Relaxed structures from a DFT study of these cases:
- a 2-atom Sb cluster on bare cubic TaN(100), distorted
- a single Sb adatom on bare cubic TaN(100), distorted
- a 3-atom Sb cluster on bare cubic TaN(100), distorted
- a 4-atom Sb cluster on bare cubic TaN(100), distorted
- a 5-atom Sb cluster on bare cubic TaN(100), distorted
- a 6-atom Sb cluster on bare cubic TaN(100), distorted

They can include metastable forms and reference structures, such as a clean host or a free molecule. Learned potentials proposed many of the starting structures, and made any amorphous part.

A slab (N48Sb3Ta48), relaxed in PBEsol with the first 32 atoms held:
99
Lattice="12.4087 0 0 0 12.4087 0 0 0 23.4" pbc="T T F"
N 0 0 2
N 3.102 0 2
N 6.204 0 2
N 9.307 0 2
Ta 1.551 1.551 2
Ta 4.653 1.551 2
Ta 7.755 1.551 2
Ta 10.858 1.551 2
N 0 3.102 2
N 3.102 3.102 2
N 6.204 3.102 2
N 9.307 3.102 2
Ta 1.551 4.653 2
Ta 4.653 4.653 2
Ta 7.755 4.653 2
Ta 10.858 4.653 2
N 0 6.204 2
N 3.102 6.204 2
N 6.204 6.204 2
N 9.307 6.204 2
Ta 1.551 7.755 2
Ta 4.653 7.755 2
Ta 7.755 7.755 2
Ta 10.858 7.755 2
N 0 9.306 2
N 3.102 9.306 2
N 6.204 9.306 2
N 9.307 9.306 2
Ta 1.551 10.858 2
Ta 4.653 10.858 2
Ta 7.755 10.858 2
Ta 10.858 10.858 2
Ta 2.942 0.007 4.132
Ta 9.146 0.013 4.132
N 4.649 1.381 4.119
N 10.856 1.386 4.113
N 1.555 1.725 4.123
N 7.757 1.715 4.095
Ta 3.256 3.102 4.139
Ta 9.477 3.102 4.097
N 1.555 4.479 4.123
N 7.757 4.488 4.095
N 4.649 4.823 4.119
N 10.856 4.818 4.113
Ta 2.942 6.197 4.131
Ta 9.146 6.191 4.132
N 4.639 7.58 4.119
N 10.851 7.583 4.121
N 1.568 7.923 4.112
N 7.771 7.927 4.123
Ta 3.263 9.306 4.133
Ta 9.465 9.306 4.131
N 1.568 10.69 4.112
N 7.771 10.686 4.123
N 4.639 11.032 4.119
N 10.851 11.029 4.121
Ta 0.11 0.014 4.221
Ta 6.333 0.005 4.226
Ta 6.109 3.102 4.242
Ta 0.11 6.189 4.221
Ta 6.333 6.199 4.226
Ta 6.091 9.306 4.205
Ta 12.297 9.306 4.205
Ta 12.278 3.102 4.254
Ta 1.479 1.54 6.21
Ta 4.712 1.584 6.207
N 9.278 3.102 6.173
Ta 4.712 4.62 6.207
Ta 1.48 4.664 6.21
Ta 7.675 7.733 6.206
Ta 1.483 7.751 6.198
Ta 4.728 7.79 6.204
Ta 10.946 7.819 6.207
Ta 4.728 10.823 6.204
Ta 10.946 10.794 6.207
Ta 1.483 10.862 6.198
Ta 7.675 10.879 6.206
Ta 7.691 1.5 6.304
Ta 10.917 1.608 6.313
Ta 10.917 4.596 6.313
Ta 7.691 4.704 6.304
N 9.317 6.267 6.3
N 9.317 12.346 6.3
N 3.084 0.001 6.39
N 3.116 3.102 6.422
N 3.084 6.203 6.39
N 3.117 9.306 6.408
N 9.314 9.306 6.387
N 0.054 3.102 6.631
N 6.225 3.102 6.572
N 6.147 6.218 6.594
N 12.391 6.214 6.567
N 0.052 9.306 6.646
N 6.224 9.306 6.633
N 6.147 12.395 6.594
N 12.391 12.399 6.566
Sb 9.291 1.594 8.811
Sb 9.291 4.609 8.811
Sb 9.152 3.102 11.109

A slab (N48Sb3Ta48, net moment 0.2 μB), relaxed in r2SCAN+rVV10 with the first 32 atoms held:
99
Lattice="12.4087 0 0 0 12.4087 0 0 0 23.4" pbc="T T F"
N 0 0 2
N 3.102 0 2
N 6.204 0 2
N 9.307 0 2
Ta 1.551 1.551 2
Ta 4.653 1.551 2
Ta 7.755 1.551 2
Ta 10.858 1.551 2
N 0 3.102 2
N 3.102 3.102 2
N 6.204 3.102 2
N 9.307 3.102 2
Ta 1.551 4.653 2
Ta 4.653 4.653 2
Ta 7.755 4.653 2
Ta 10.858 4.653 2
N 0 6.204 2
N 3.102 6.204 2
N 6.204 6.204 2
N 9.307 6.204 2
Ta 1.551 7.755 2
Ta 4.653 7.755 2
Ta 7.755 7.755 2
Ta 10.858 7.755 2
N 0 9.306 2
N 3.102 9.306 2
N 6.204 9.306 2
N 9.307 9.306 2
Ta 1.551 10.858 2
Ta 4.653 10.858 2
Ta 7.755 10.858 2
Ta 10.858 10.858 2
Ta 2.925 0.024 4.136
Ta 9.165 0.027 4.144
N 4.648 1.376 4.149
N 10.88 1.393 4.091
N 7.743 1.715 4.077
N 1.558 1.762 4.103
Ta 3.296 3.116 4.139
Ta 9.464 3.095 4.094
N 1.56 4.469 4.143
N 7.752 4.502 4.065
N 10.856 4.819 4.136
N 4.641 4.861 4.101
Ta 2.915 6.209 4.135
Ta 9.16 6.196 4.139
N 4.643 7.574 4.14
N 7.782 7.944 4.136
N 1.599 7.952 4.107
Ta 3.322 9.321 4.118
Ta 9.483 9.319 4.117
N 1.606 10.681 4.133
N 10.868 11.046 4.134
N 4.649 11.067 4.111
Ta 0.146 0.017 4.232
Ta 6.077 3.114 4.214
Ta 0.131 6.198 4.24
N 10.86 7.593 4.163
Ta 6.084 9.32 4.215
Ta 12.317 9.314 4.238
N 7.782 10.702 4.171
Ta 6.343 0.018 4.304
Ta 12.254 3.11 4.313
Ta 6.341 6.207 4.284
Ta 1.509 1.471 6.198
Ta 4.747 1.514 6.226
N 9.238 3.101 6.21
Ta 4.746 4.647 6.192
Ta 1.509 4.717 6.221
Ta 4.742 7.737 6.222
Ta 7.665 7.684 6.226
Ta 1.464 7.77 6.204
Ta 10.963 7.831 6.24
Ta 1.474 10.814 6.218
Ta 4.748 10.845 6.208
Ta 10.979 10.771 6.225
Ta 7.684 10.919 6.247
Ta 7.724 4.745 6.346
N 9.339 6.254 6.341
N 9.345 12.376 6.344
Ta 7.702 1.46 6.364
Ta 10.933 1.716 6.387
N 3.166 3.099 6.38
Ta 10.937 4.489 6.392
N 3.09 6.223 6.417
N 3.14 9.302 6.389
N 9.32 9.31 6.372
N 3.09 12.383 6.42
N 6.222 3.098 6.471
N 12.377 0.003 6.57
N 0.207 3.1 6.577
N 12.366 6.19 6.596
N 6.243 9.301 6.614
N 6.147 6.212 6.691
N 6.15 12.371 6.706
N 0.059 9.299 6.772
Sb 10.78 2.935 9.077
Sb 8.153 1.733 9.221
Sb 8.333 4.535 9.163

A slab (N48Sb3Ta48), relaxed in RPBE with the first 32 atoms held:
99
Lattice="12.4087 0 0 0 12.4087 0 0 0 23.4" pbc="T T F"
N 0 0 2
N 3.102 0 2
N 6.204 0 2
N 9.307 0 2
Ta 1.551 1.551 2
Ta 4.653 1.551 2
Ta 7.755 1.551 2
Ta 10.858 1.551 2
N 0 3.102 2
N 3.102 3.102 2
N 6.204 3.102 2
N 9.307 3.102 2
Ta 1.551 4.653 2
Ta 4.653 4.653 2
Ta 7.755 4.653 2
Ta 10.858 4.653 2
N 0 6.204 2
N 3.102 6.204 2
N 6.204 6.204 2
N 9.307 6.204 2
Ta 1.551 7.755 2
Ta 4.653 7.755 2
Ta 7.755 7.755 2
Ta 10.858 7.755 2
N 0 9.306 2
N 3.102 9.306 2
N 6.204 9.306 2
N 9.307 9.306 2
Ta 1.551 10.858 2
Ta 4.653 10.858 2
Ta 7.755 10.858 2
Ta 10.858 10.858 2
N 10.87 1.402 4.129
N 7.751 1.691 4.111
N 7.745 4.51 4.109
Ta 2.951 0.011 4.185
Ta 9.186 0.018 4.199
N 4.655 1.383 4.166
N 1.543 1.733 4.157
Ta 3.253 3.106 4.183
Ta 9.436 3.1 4.154
N 1.534 4.474 4.158
N 4.662 4.824 4.165
N 10.869 4.801 4.157
Ta 2.95 6.191 4.182
Ta 9.183 6.183 4.2
N 4.65 7.574 4.174
N 10.861 7.603 4.183
N 1.598 7.917 4.156
N 7.775 7.911 4.179
Ta 3.29 9.31 4.17
Ta 6.094 9.307 4.248
Ta 9.45 9.31 4.172
N 1.594 10.696 4.158
N 7.769 10.706 4.183
N 4.657 11.041 4.177
N 10.869 11.013 4.183
Ta 0.122 0.012 4.276
Ta 6.336 0.014 4.347
Ta 6.103 3.101 4.265
Ta 0.118 6.197 4.285
Ta 6.336 6.196 4.337
Ta 12.335 9.306 4.266
Ta 12.254 3.098 4.371
Ta 1.534 1.498 6.288
Ta 4.72 1.534 6.293
N 9.241 3.095 6.322
Ta 1.532 4.713 6.291
Ta 4.723 4.669 6.292
Ta 7.686 7.724 6.313
Ta 1.478 7.805 6.304
Ta 4.732 7.76 6.307
Ta 10.969 7.84 6.319
Ta 1.475 10.805 6.303
Ta 10.97 10.774 6.318
Ta 4.734 10.852 6.311
Ta 7.689 10.894 6.317
N 9.354 6.256 6.44
N 9.35 12.373 6.448
Ta 7.713 1.476 6.471
Ta 10.923 1.685 6.489
N 3.151 3.105 6.5
Ta 10.914 4.522 6.474
Ta 7.736 4.733 6.455
N 3.095 6.234 6.532
N 3.135 9.308 6.515
N 9.315 9.31 6.489
N 3.093 12.38 6.528
N 6.207 3.107 6.578
N 12.395 0 6.671
N 0.177 3.108 6.663
N 12.391 6.203 6.686
N 6.162 6.228 6.774
N 6.231 9.307 6.769
N 6.157 12.382 6.782
N 0.045 9.305 6.944
Sb 10.802 2.905 9.226
Sb 8.349 4.561 9.318
Sb 8.133 1.724 9.385

A slab (N48Sb3Ta48, net moment 0.7 μB), relaxed in r2SCAN+rVV10 with the first 32 atoms held:
99
Lattice="12.4087 0 0 0 12.4087 0 0 0 23.4" pbc="T T F"
N 0 0 2
N 3.102 0 2
N 6.204 0 2
N 9.307 0 2
Ta 1.551 1.551 2
Ta 4.653 1.551 2
Ta 7.755 1.551 2
Ta 10.858 1.551 2
N 0 3.102 2
N 3.102 3.102 2
N 6.204 3.102 2
N 9.307 3.102 2
Ta 1.551 4.653 2
Ta 4.653 4.653 2
Ta 7.755 4.653 2
Ta 10.858 4.653 2
N 0 6.204 2
N 3.102 6.204 2
N 6.204 6.204 2
N 9.307 6.204 2
Ta 1.551 7.755 2
Ta 4.653 7.755 2
Ta 7.755 7.755 2
Ta 10.858 7.755 2
N 0 9.306 2
N 3.102 9.306 2
N 6.204 9.306 2
N 9.307 9.306 2
Ta 1.551 10.858 2
Ta 4.653 10.858 2
Ta 7.755 10.858 2
Ta 10.858 10.858 2
Ta 2.905 0.022 4.133
Ta 9.148 0.015 4.117
N 10.863 1.393 4.121
N 7.757 1.724 4.111
N 1.568 1.758 4.119
Ta 3.298 3.116 4.133
Ta 9.484 3.107 4.087
N 7.756 4.5 4.098
N 10.855 4.829 4.136
N 4.639 4.853 4.115
Ta 2.903 6.205 4.134
Ta 9.147 6.207 4.116
N 4.627 7.573 4.145
N 1.587 7.948 4.104
N 7.771 7.946 4.139
Ta 3.306 9.318 4.131
Ta 9.471 9.318 4.114
N 1.59 10.685 4.131
N 10.858 11.043 4.133
N 4.632 11.063 4.113
Ta 0.133 0.02 4.233
N 4.637 1.377 4.152
N 1.568 4.471 4.154
Ta 0.125 6.197 4.236
N 10.854 7.596 4.153
Ta 6.075 9.314 4.224
Ta 12.311 9.316 4.244
N 7.768 10.693 4.16
Ta 6.327 0.015 4.28
Ta 6.094 3.109 4.261
Ta 12.286 3.113 4.306
Ta 6.326 6.212 4.274
Ta 1.455 1.541 6.217
Ta 4.738 1.555 6.235
N 9.263 3.108 6.156
Ta 4.743 4.628 6.213
Ta 1.462 4.654 6.238
Ta 7.654 7.675 6.228
Ta 1.461 7.777 6.205
Ta 4.74 7.755 6.227
Ta 10.97 7.848 6.238
Ta 1.468 10.817 6.221
Ta 4.746 10.838 6.209
Ta 10.978 10.76 6.228
Ta 7.663 10.934 6.239
Ta 7.675 1.466 6.332
Ta 10.927 1.648 6.336
Ta 10.934 4.56 6.344
Ta 7.683 4.738 6.327
N 9.326 6.268 6.284
N 9.332 12.353 6.279
N 3.073 0.002 6.378
N 3.136 3.102 6.399
N 3.075 6.203 6.381
N 3.133 9.305 6.402
N 9.316 9.31 6.361
N 6.246 3.099 6.591
N 12.38 6.213 6.585
N 6.244 9.305 6.622
N 12.382 12.397 6.572
N 0.085 3.1 6.729
N 6.124 6.21 6.708
N 6.123 12.391 6.709
N 0.06 9.303 6.787
Sb 9.293 1.591 8.842
Sb 9.291 4.608 8.845
Sb 9.108 3.099 11.149

A slab (N48Sb3Ta48), relaxed in RPBE with the first 32 atoms held:
99
Lattice="12.4087 0 0 0 12.4087 0 0 0 23.4" pbc="T T F"
N 0 0 2
N 3.102 0 2
N 6.204 0 2
N 9.307 0 2
Ta 1.551 1.551 2
Ta 4.653 1.551 2
Ta 7.755 1.551 2
Ta 10.858 1.551 2
N 0 3.102 2
N 3.102 3.102 2
N 6.204 3.102 2
N 9.307 3.102 2
Ta 1.551 4.653 2
Ta 4.653 4.653 2
Ta 7.755 4.653 2
Ta 10.858 4.653 2
N 0 6.204 2
N 3.102 6.204 2
N 6.204 6.204 2
N 9.307 6.204 2
Ta 1.551 7.755 2
Ta 4.653 7.755 2
Ta 7.755 7.755 2
Ta 10.858 7.755 2
N 0 9.306 2
N 3.102 9.306 2
N 6.204 9.306 2
N 9.307 9.306 2
Ta 1.551 10.858 2
Ta 4.653 10.858 2
Ta 7.755 10.858 2
Ta 10.858 10.858 2
N 7.75 1.699 4.141
Ta 9.449 3.102 4.141
N 7.75 4.504 4.141
Ta 2.939 0.015 4.181
Ta 9.17 0.012 4.175
N 4.653 1.389 4.172
N 10.863 1.402 4.165
N 1.544 1.725 4.176
Ta 3.248 3.102 4.188
N 1.544 4.478 4.176
N 4.653 4.815 4.173
N 10.863 4.801 4.165
Ta 2.939 6.188 4.181
Ta 9.17 6.192 4.175
N 4.642 7.576 4.172
N 10.855 7.599 4.179
N 1.589 7.911 4.155
N 7.768 7.912 4.175
Ta 3.275 9.306 4.183
Ta 9.45 9.306 4.17
N 1.589 10.701 4.155
N 7.768 10.7 4.175
N 4.642 11.036 4.172
N 10.855 11.013 4.179
Ta 0.113 0.009 4.275
Ta 6.32 0.008 4.324
Ta 6.113 3.102 4.327
Ta 0.113 6.194 4.275
Ta 6.32 6.196 4.324
Ta 6.094 9.306 4.262
Ta 12.335 9.306 4.261
Ta 12.287 3.102 4.368
Ta 1.486 1.568 6.315
Ta 4.717 1.573 6.313
N 9.265 3.101 6.261
Ta 1.486 4.636 6.315
Ta 4.717 4.631 6.313
Ta 7.673 7.731 6.307
Ta 1.465 7.822 6.308
Ta 4.734 7.778 6.311
Ta 10.98 7.853 6.322
Ta 1.465 10.79 6.308
Ta 4.735 10.835 6.311
Ta 10.98 10.759 6.322
Ta 7.673 10.881 6.307
Ta 7.693 1.487 6.426
Ta 10.921 1.624 6.437
Ta 10.921 4.58 6.437
Ta 7.693 4.716 6.426
N 9.333 6.264 6.374
N 9.333 12.348 6.374
N 3.079 6.21 6.469
N 3.131 9.306 6.527
N 9.31 9.306 6.478
N 3.079 12.402 6.469
N 3.127 3.102 6.556
N 6.228 3.102 6.716
N 12.406 6.214 6.661
N 12.406 12.398 6.661
N 0.064 3.102 6.835
N 6.143 6.221 6.78
N 6.224 9.306 6.804
N 6.143 12.392 6.78
N 0.04 9.306 6.998
Sb 9.292 1.578 9.004
Sb 9.292 4.622 9.004
Sb 9.151 3.101 11.347

A slab (N48Sb4Ta48), relaxed in PBEsol with the first 32 atoms held:
100
Lattice="12.4087 0 0 0 12.4087 0 0 0 23.4" pbc="T T F"
N 0 0 2
N 3.102 0 2
N 6.204 0 2
N 9.307 0 2
Ta 1.551 1.551 2
Ta 4.653 1.551 2
Ta 7.755 1.551 2
Ta 10.858 1.551 2
N 0 3.102 2
N 3.102 3.102 2
N 6.204 3.102 2
N 9.307 3.102 2
Ta 1.551 4.653 2
Ta 4.653 4.653 2
Ta 7.755 4.653 2
Ta 10.858 4.653 2
N 0 6.204 2
N 3.102 6.204 2
N 6.204 6.204 2
N 9.307 6.204 2
Ta 1.551 7.755 2
Ta 4.653 7.755 2
Ta 7.755 7.755 2
Ta 10.858 7.755 2
N 0 9.306 2
N 3.102 9.306 2
N 6.204 9.306 2
N 9.307 9.306 2
Ta 1.551 10.858 2
Ta 4.653 10.858 2
Ta 7.755 10.858 2
Ta 10.858 10.858 2
N 4.636 1.376 4.12
N 10.856 1.387 4.123
N 1.558 1.729 4.111
N 7.767 1.726 4.123
N 1.563 4.481 4.071
N 7.761 4.492 4.12
N 4.652 4.829 4.111
N 10.849 4.829 4.098
Ta 0.173 6.214 4.139
Ta 2.922 6.22 4.131
N 4.66 7.593 4.076
N 10.849 7.59 4.072
N 1.546 7.903 4.147
N 7.763 7.94 4.106
Ta 3.232 9.285 4.136
N 1.549 10.7 4.075
N 7.76 10.69 4.117
N 4.636 11.024 4.107
N 10.862 11.04 4.104
Ta 6.327 0.005 4.19
Ta 9.158 0.015 4.157
Ta 3.253 3.108 4.154
Ta 6.082 3.104 4.197
Ta 9.453 3.105 4.168
Ta 12.286 3.122 4.217
Ta 6.326 6.224 4.213
Ta 9.164 6.22 4.171
Ta 6.055 9.304 4.21
Ta 9.474 9.312 4.173
Ta 12.281 9.294 4.151
Ta 0.143 12.398 4.222
Ta 2.938 12.4 4.169
Ta 1.508 1.522 6.204
Ta 7.708 1.515 6.218
Ta 4.729 1.563 6.205
Ta 10.915 1.566 6.207
Ta 4.755 4.556 6.211
Ta 7.721 4.64 6.206
Ta 10.831 4.561 6.204
Ta 7.711 7.709 6.199
Ta 7.717 10.85 6.199
Ta 4.743 10.866 6.206
Ta 10.853 10.88 6.197
Ta 1.51 4.768 6.317
N 3.106 6.227 6.257
N 12.393 6.248 6.282
Ta 4.62 7.801 6.31
Ta 10.924 7.811 6.312
N 0.055 9.276 6.281
N 3.066 9.298 6.263
Ta 1.512 10.848 6.305
N 3.125 0.019 6.418
N 3.123 3.081 6.403
N 9.292 6.185 6.434
N 9.284 9.313 6.435
N 9.294 -0.001 6.477
N 0.027 3.1 6.53
N 9.301 3.068 6.493
N 6.193 6.184 6.528
N 6.243 9.298 6.548
N 12.381 0.014 6.555
N 6.245 3.077 6.634
N 6.207 12.399 6.625
Ta 1.552 7.753 6.908
Sb 1.533 5.715 9.063
Sb 3.6 7.789 9.061
Sb 11.884 7.799 9.068
Sb 1.549 9.841 9.063

A slab (N48Sb4Ta48), relaxed in PBEsol with the first 32 atoms held:
100
Lattice="12.4087 0 0 0 12.4087 0 0 0 23.4" pbc="T T F"
N 0 0 2
N 3.102 0 2
N 6.204 0 2
N 9.307 0 2
Ta 1.551 1.551 2
Ta 4.653 1.551 2
Ta 7.755 1.551 2
Ta 10.858 1.551 2
N 0 3.102 2
N 3.102 3.102 2
N 6.204 3.102 2
N 9.307 3.102 2
Ta 1.551 4.653 2
Ta 4.653 4.653 2
Ta 7.755 4.653 2
Ta 10.858 4.653 2
N 0 6.204 2
N 3.102 6.204 2
N 6.204 6.204 2
N 9.307 6.204 2
Ta 1.551 7.755 2
Ta 4.653 7.755 2
Ta 7.755 7.755 2
Ta 10.858 7.755 2
N 0 9.306 2
N 3.102 9.306 2
N 6.204 9.306 2
N 9.307 9.306 2
Ta 1.551 10.858 2
Ta 4.653 10.858 2
Ta 7.755 10.858 2
Ta 10.858 10.858 2
Ta 9.139 0.013 4.11
N 4.653 1.38 4.12
N 10.832 1.389 4.143
N 1.541 1.723 4.098
N 7.736 1.719 4.082
Ta 9.465 3.102 4.119
Ta 12.213 3.103 4.12
N 1.543 4.482 4.097
N 7.737 4.484 4.082
N 4.652 4.823 4.119
N 10.832 4.816 4.142
Ta 9.139 6.192 4.11
N 4.647 7.579 4.115
N 10.849 7.587 4.114
N 1.554 7.919 4.112
N 7.761 7.931 4.117
Ta 3.253 9.306 4.133
Ta 9.461 9.306 4.148
N 1.554 10.693 4.112
N 7.763 10.681 4.117
N 4.645 11.034 4.116
N 10.847 11.025 4.114
Ta 0.104 0.02 4.204
Ta 2.951 0 4.155
Ta 6.347 0.006 4.219
Ta 3.244 3.102 4.161
Ta 6.089 3.102 4.245
Ta 0.104 6.183 4.206
Ta 2.952 6.205 4.155
Ta 6.347 6.197 4.219
Ta 6.08 9.307 4.197
Ta 12.29 9.306 4.219
Ta 1.562 1.484 6.196
Ta 4.684 1.575 6.205
Ta 4.685 4.63 6.205
Ta 1.562 4.721 6.195
N 9.326 6.287 6.234
Ta 7.664 7.736 6.212
Ta 1.506 7.766 6.2
Ta 4.691 7.777 6.205
Ta 10.937 7.821 6.212
Ta 1.506 10.847 6.199
Ta 4.691 10.836 6.205
Ta 10.937 10.791 6.212
Ta 7.664 10.876 6.212
N 9.326 12.326 6.232
Ta 7.735 1.482 6.311
N 0.111 3.102 6.254
N 9.271 3.1 6.261
Ta 7.735 4.72 6.311
N 9.306 9.306 6.391
Ta 10.873 1.609 6.479
N 3.113 3.102 6.457
N 6.224 3.102 6.536
Ta 10.873 4.593 6.476
N 3.105 6.233 6.464
N 12.403 6.209 6.507
N 3.111 9.306 6.461
N 3.104 12.38 6.465
N 12.404 12.404 6.505
N 6.142 6.21 6.557
N 0.052 9.307 6.638
N 6.2 9.307 6.62
N 6.141 12.403 6.557
Sb 9.168 0.9 8.775
Sb 11.688 3.103 8.824
Sb 9.169 5.29 8.778
Sb 9.422 3.094 10.57

A slab (N48Sb4Ta48, net moment 0.4 μB), relaxed in r2SCAN+rVV10 with the first 32 atoms held:
100
Lattice="12.4087 0 0 0 12.4087 0 0 0 23.4" pbc="T T F"
N 0 0 2
N 3.102 0 2
N 6.204 0 2
N 9.307 0 2
Ta 1.551 1.551 2
Ta 4.653 1.551 2
Ta 7.755 1.551 2
Ta 10.858 1.551 2
N 0 3.102 2
N 3.102 3.102 2
N 6.204 3.102 2
N 9.307 3.102 2
Ta 1.551 4.653 2
Ta 4.653 4.653 2
Ta 7.755 4.653 2
Ta 10.858 4.653 2
N 0 6.204 2
N 3.102 6.204 2
N 6.204 6.204 2
N 9.307 6.204 2
Ta 1.551 7.755 2
Ta 4.653 7.755 2
Ta 7.755 7.755 2
Ta 10.858 7.755 2
N 0 9.306 2
N 3.102 9.306 2
N 6.204 9.306 2
N 9.307 9.306 2
Ta 1.551 10.858 2
Ta 4.653 10.858 2
Ta 7.755 10.858 2
Ta 10.858 10.858 2
Ta 9.138 0.031 4.126
N 4.614 1.381 4.137
N 7.753 1.748 4.142
N 1.555 1.762 4.112
Ta 3.294 3.118 4.145
Ta 9.464 3.1 4.145
N 1.584 4.477 4.091
N 10.83 4.837 4.097
N 4.637 4.862 4.1
Ta 0.181 6.214 4.139
Ta 2.894 6.243 4.139
Ta 9.142 6.224 4.135
N 4.663 7.589 4.066
N 10.839 7.598 4.066
N 1.532 7.922 4.129
N 7.767 7.954 4.11
Ta 3.251 9.284 4.142
Ta 9.485 9.332 4.145
N 1.55 10.693 4.064
N 4.599 11.027 4.103
N 10.845 11.072 4.112
Ta 2.906 0.007 4.164
Ta 6.283 0 4.228
N 10.863 1.394 4.171
Ta 6.064 3.115 4.217
N 7.771 4.489 4.174
Ta 6.043 9.313 4.235
Ta 12.269 9.31 4.194
N 7.766 10.697 4.158
Ta 0.146 -0.001 4.268
Ta 12.294 3.138 4.294
Ta 6.317 6.228 4.278
Ta 7.651 1.437 6.243
Ta 1.515 1.496 6.22
Ta 4.773 1.478 6.24
Ta 10.954 1.594 6.243
Ta 10.906 4.545 6.211
Ta 4.749 4.553 6.212
Ta 7.669 4.696 6.239
Ta 7.652 7.66 6.213
Ta 4.785 10.919 6.236
Ta 7.664 10.91 6.237
Ta 10.931 10.854 6.216
N 3.074 6.227 6.251
N 12.393 6.283 6.296
Ta 4.63 7.766 6.329
N 0.12 9.261 6.311
N 3.077 9.288 6.26
Ta 1.505 10.836 6.335
N 3.126 0.006 6.435
N 3.137 3.069 6.357
N 9.306 3.083 6.416
Ta 1.454 4.762 6.377
N 9.285 6.197 6.376
Ta 10.964 7.867 6.353
N 9.279 9.315 6.359
N 9.303 12.407 6.415
N 12.375 0.024 6.634
N 0.075 3.079 6.63
N 6.255 3.067 6.637
N 6.137 6.177 6.644
N 6.249 9.301 6.575
N 6.205 12.392 6.894
Ta 1.558 7.758 6.979
Sb 1.51 5.696 9.119
Sb 3.605 7.77 9.109
Sb 11.842 7.857 9.113
Sb 1.565 9.87 9.12

A slab (N48Sb4Ta48, net moment 0.2 μB), relaxed in RPBE with the first 32 atoms held:
100
Lattice="12.4087 0 0 0 12.4087 0 0 0 23.4" pbc="T T F"
N 0 0 2
N 3.102 0 2
N 6.204 0 2
N 9.307 0 2
Ta 1.551 1.551 2
Ta 4.653 1.551 2
Ta 7.755 1.551 2
Ta 10.858 1.551 2
N 0 3.102 2
N 3.102 3.102 2
N 6.204 3.102 2
N 9.307 3.102 2
Ta 1.551 4.653 2
Ta 4.653 4.653 2
Ta 7.755 4.653 2
Ta 10.858 4.653 2
N 0 6.204 2
N 3.102 6.204 2
N 6.204 6.204 2
N 9.307 6.204 2
Ta 1.551 7.755 2
Ta 4.653 7.755 2
Ta 7.755 7.755 2
Ta 10.858 7.755 2
N 0 9.306 2
N 3.102 9.306 2
N 6.204 9.306 2
N 9.307 9.306 2
Ta 1.551 10.858 2
Ta 4.653 10.858 2
Ta 7.755 10.858 2
Ta 10.858 10.858 2
N 1.57 4.481 4.122
N 10.844 4.819 4.142
N 4.66 7.6 4.105
N 10.851 7.589 4.108
N 1.54 10.699 4.108
N 4.63 11.004 4.147
N 10.859 11.039 4.148
Ta 6.296 0.004 4.249
Ta 9.173 0.022 4.2
N 4.626 1.383 4.173
N 10.876 1.398 4.191
N 1.549 1.72 4.165
N 7.763 1.72 4.187
Ta 3.254 3.103 4.191
Ta 9.447 3.095 4.206
N 7.761 4.5 4.185
N 4.648 4.826 4.157
Ta 0.16 6.206 4.189
Ta 2.93 6.221 4.18
Ta 9.167 6.219 4.207
N 1.541 7.896 4.157
N 7.763 7.931 4.151
Ta 3.225 9.283 4.186
Ta 9.472 9.309 4.206
Ta 12.283 9.294 4.213
N 7.766 10.699 4.17
Ta 2.945 12.392 4.224
Ta 6.093 3.101 4.259
Ta 12.299 3.128 4.325
Ta 6.304 6.224 4.318
Ta 6.066 9.301 4.293
Ta 0.136 12.391 4.329
Ta 1.517 1.503 6.315
Ta 4.759 1.512 6.322
Ta 7.68 1.485 6.337
Ta 10.927 1.55 6.326
Ta 4.758 4.548 6.311
Ta 10.85 4.556 6.299
Ta 7.699 4.651 6.317
N 3.077 6.23 6.347
Ta 7.684 7.69 6.298
N 3.06 9.277 6.348
Ta 4.767 10.916 6.317
Ta 7.684 10.906 6.309
Ta 10.877 10.891 6.29
N 0.004 6.258 6.389
Ta 4.621 7.772 6.425
Ta 10.943 7.8 6.446
N 0.076 9.258 6.383
Ta 1.514 10.839 6.436
N 3.13 0.011 6.548
N 3.129 3.072 6.475
Ta 1.491 4.751 6.454
N 9.295 6.188 6.513
N 9.283 9.315 6.473
N 9.299 -0.001 6.593
N 9.299 3.067 6.573
N 0.033 3.079 6.7
N 6.175 6.173 6.722
N 6.244 9.304 6.676
N 12.386 0.013 6.75
N 6.241 3.076 6.818
N 6.21 12.398 6.965
Ta 1.552 7.751 7.103
Sb 1.532 5.654 9.265
Sb 3.64 7.779 9.264
Sb 11.817 7.79 9.262
Sb 1.547 9.874 9.271
